Relaxed structures from a DFT study of Al at the coincidence interface of Ru(0001) with N-terminated TiN(111)

They can include metastable forms and reference structures, such as a clean host or a free molecule. Learned potentials proposed many of the starting structures, and made any amorphous part.

A slab (AlN52Ru95Ti39), relaxed in r2SCAN with the first 42 atoms held:
187
Lattice="10.8172 0 0 -5.4086 9.368 0 0 0 32.32" pbc="T T F"
Ti 9.144 0.447 12.426
Ti 2.055 4.119 12.426
Ti -0.004 6.265 12.419
Ti 2.906 6.959 12.419
Ti -2.037 8.423 12.426
Ti 0.85 9.132 12.419
Ti 4.148 1.972 12.506
Ti 7.049 2.635 12.461
Ti -0.861 3.333 12.506
Ti 4.997 4.84 12.461
Ti -2.885 5.514 12.461
Ti 5.874 7.683 12.506
Ti 1.251 1.207 12.551
N 6.66 4.33 13.327
N 5.814 1.442 13.391
N 8.689 2.129 13.389
N 3.739 3.672 13.389
N -1.234 5.041 13.391
N 4.582 6.506 13.391
N -3.267 7.187 13.389
N 2.965 0.698 13.546
N 0.834 2.946 13.546
N 1.654 5.78 13.539
N -0.399 7.939 13.539
N 2.498 8.637 13.539
N 5.362 9.345 13.546
Ru 1.289 4.349 15.199
Ru -1.455 8.971 15.199
Ru 3.919 9.037 15.199
Ru 2.671 1.917 15.264
Ru 5.382 1.933 15.306
Ru 8.087 2.047 15.318
Ru -0.074 2.081 15.264
Ru 3.969 4.234 15.318
Ru 6.66 4.33 15.319
Ru -1.444 4.422 15.306
Ru 2.573 6.64 15.287
Ru 5.222 6.634 15.306
Ru -2.895 6.707 15.318
Ru -0.114 6.713 15.287
Ru -4.252 8.99 15.264
Ru 1.293 9.004 15.287
N 0.007 0.008 6.517
N 2.911 0.729 6.517
N 5.824 1.448 6.506
N 8.743 2.166 6.507
N 0.835 2.884 6.517
N 3.744 3.607 6.507
N 6.659 4.33 6.499
N -1.245 5.047 6.505
N 1.667 5.767 6.503
N 4.581 6.494 6.506
N -3.326 7.216 6.508
N -0.417 7.935 6.503
N 2.502 8.655 6.503
Ti 1.251 7.452 7.243
Ti 4.575 0.246 7.26
Ti 7.489 0.969 7.253
Ti -0.415 1.687 7.272
Ti 2.499 2.409 7.272
Ti 5.41 3.131 7.252
Ti 8.322 3.848 7.252
Ti 0.421 4.566 7.26
Ti 3.334 5.292 7.253
Ti 6.245 6.011 7.253
Ti -1.662 6.728 7.253
Ti 4.165 8.176 7.26
Ti -3.741 8.893 7.272
N 9.161 0.487 8.803
N 1.251 1.207 8.825
N 4.157 1.929 8.804
N 7.078 2.651 8.793
N -0.827 3.363 8.804
N 2.08 4.084 8.803
N 4.997 4.807 8.793
N -2.913 5.531 8.793
N 0.001 6.249 8.787
N 2.918 6.971 8.787
N 5.832 7.697 8.804
N -2.081 8.418 8.803
N 0.834 9.136 8.788
Ti 0.008 0.006 9.947
Ti 2.912 0.732 9.947
Ti 5.809 1.436 9.916
Ti 8.737 2.157 9.917
Ti 0.833 2.884 9.946
Ti 3.74 3.617 9.918
Ti 6.659 4.33 9.888
Ti -1.226 5.039 9.916
Ti 1.672 5.783 9.904
Ti 4.578 6.514 9.917
Ti -3.314 7.215 9.917
Ti -0.405 7.921 9.905
Ti 2.486 8.652 9.905
N 4.578 0.24 11.142
N 7.492 0.962 11.126
N 5.406 3.124 11.11
N 8.33 3.848 11.11
N 0.425 4.572 11.142
N 3.326 5.293 11.126
N 6.242 6.018 11.11
N -1.657 6.735 11.126
N 1.251 7.452 11.138
N 4.159 8.178 11.142
N -0.404 1.688 11.176
N 2.495 2.399 11.176
N -3.747 8.902 11.176
Ru -0.107 0.437 17.335
Ru 2.592 0.416 17.335
Ru 5.294 0.412 17.344
Ru 8.014 0.428 17.335
Ru 1.259 2.765 17.337
Ru -0.088 5.106 17.349
Ru 2.602 5.102 17.337
Ru -1.462 7.456 17.337
Ru 1.248 7.454 17.336
Ru 3.947 7.468 17.347
Ru -1.437 2.777 17.363
Ru 3.949 2.751 17.363
Ru 6.662 2.774 17.383
Ru -2.814 5.112 17.372
Ru 5.305 5.102 17.371
Ru -4.176 7.464 17.364
Ru -0.1 1.99 19.489
Ru 2.598 1.979 19.488
Ru 5.309 1.981 19.481
Ru 8.011 1.991 19.481
Ru -1.458 4.336 19.495
Ru 1.253 4.325 19.473
Ru 3.954 4.321 19.497
Ru 6.656 4.328 19.492
Ru -2.817 6.672 19.483
Ru -0.109 6.67 19.467
Ru 2.598 6.666 19.468
Ru 5.294 6.666 19.482
Ru -4.169 9.013 19.493
Ru -1.464 9.006 19.47
Ru 1.248 9.015 19.478
Ru 3.95 9.017 19.47
Ru -0.113 0.424 21.643
Ru 2.599 0.425 21.642
Ru 5.299 0.418 21.63
Ru 8.004 0.418 21.625
Ru -1.456 2.769 21.627
Ru 1.242 2.768 21.636
Ru 3.943 2.766 21.627
Ru 6.652 2.765 21.648
Ru -2.81 5.112 21.632
Ru -0.111 5.109 21.641
Ru 2.596 5.107 21.637
Ru 5.295 5.111 21.632
Ru -4.168 7.45 21.637
Ru -1.46 7.453 21.63
Ru 1.242 7.455 21.632
Ru 3.944 7.452 21.632
Ru 5.304 1.988 23.738
Ru 7.994 1.989 23.737
Ru 6.649 4.318 23.741
Ru -0.109 1.986 23.77
Ru 2.588 1.986 23.771
Ru -1.467 4.325 23.776
Ru 1.239 4.329 23.766
Ru 3.947 4.324 23.778
Ru -2.814 6.672 23.768
Ru -0.11 6.668 23.767
Ru 2.589 6.668 23.766
Ru 5.292 6.672 23.769
Ru -4.169 9.011 23.768
Ru -1.466 9.008 23.767
Ru 1.24 9.015 23.775
Ru 3.943 9.008 23.766
Ru -0.12 0.427 25.812
Ru 2.599 0.429 25.814
Ru 5.272 0.394 25.819
Ru 8.022 0.393 25.819
Ru -1.428 2.759 25.817
Ru 1.239 2.769 25.812
Ru 3.905 2.759 25.819
Ru -2.803 5.145 25.818
Ru -0.12 5.106 25.82
Ru 2.597 5.104 25.818
Ru 5.284 5.144 25.819
Ru -4.171 7.441 25.81
Ru -1.458 7.448 25.81
Ru 3.938 7.447 25.811
Ru 1.238 7.459 25.817
Al 6.647 2.766 25.97
